Relaxed point defects in NdNiO2 (P4/mmm)

Each is one defect in a periodic cell, named by the atoms that it adds and removes. Nearby atoms may have rearranged, and its site needn't be the most stable one. Unless it was free, the lattice is the bulk crystal's, which may come from another functional.

One O vacancy (Nd16Ni16O31), relaxed in r2SCAN:
63
Lattice="7.8429 0 -6.5375 0 -7.8429 -6.5375 -7.8429 0 -6.5375" pbc="T T T"
Ni -1.954 -5.882 -14.713
O 0 -5.882 -14.67
Ni 1.955 -5.882 -14.713
O -1.968 -3.922 -14.698
O 1.968 -3.922 -14.698
Nd -3.926 -7.827 -13.073
Nd 0 -7.838 -13.07
Nd 3.926 -7.827 -13.073
Nd -3.926 -3.937 -13.073
Nd 0 -3.927 -13.07
Nd 3.926 -3.938 -13.073
O -5.939 -7.785 -11.441
O 5.939 -7.785 -11.441
Ni -6.086 -5.882 -11.441
O -3.935 -5.882 -11.441
Ni -1.974 -5.882 -11.441
O 0 -5.882 -11.441
Ni 1.973 -5.882 -11.441
O 3.935 -5.882 -11.441
Ni 6.087 -5.882 -11.441
O -1.966 -3.913 -11.441
O 1.966 -3.913 -11.441
O 0 -1.971 -11.441
Ni -1.956 -1.943 -11.441
Ni 1.956 -1.943 -11.441
Nd -3.926 -7.827 -9.809
Nd 0 -7.838 -9.811
Nd 3.926 -7.827 -9.809
Nd -3.926 -3.937 -9.809
Nd 0 -3.927 -9.811
Nd 3.926 -3.938 -9.809
Nd 0 -0.016 -9.794
O -3.921 -5.882 -8.172
Ni -1.954 -5.882 -8.168
O 0 -5.882 -8.212
Ni 1.955 -5.882 -8.168
O 3.921 -5.882 -8.172
O -1.968 -3.922 -8.183
O 1.968 -3.922 -8.183
Ni -5.878 -1.961 -8.172
O -3.921 -1.961 -8.172
Ni -1.965 -1.961 -8.172
O 0 -1.961 -8.172
Ni 1.965 -1.961 -8.172
O 3.921 -1.961 -8.172
Ni 5.878 -1.961 -8.172
O -1.968 0 -8.16
O 1.968 0 -8.16
Nd 0 -3.905 -6.55
O -1.904 -3.98 -4.903
O 1.904 -3.98 -4.903
O -3.921 -1.961 -4.903
Ni -1.956 -1.978 -4.903
O 0 -1.951 -4.903
Ni 1.956 -1.978 -4.903
O 3.922 -1.961 -4.903
O -1.966 -0.009 -4.903
O 1.966 -0.009 -4.903
Nd 0 -3.905 -3.256
O 0 -1.961 -1.634
O -1.968 0 -1.646
O 1.968 0 -1.646
Nd 0 -0.016 -0.013
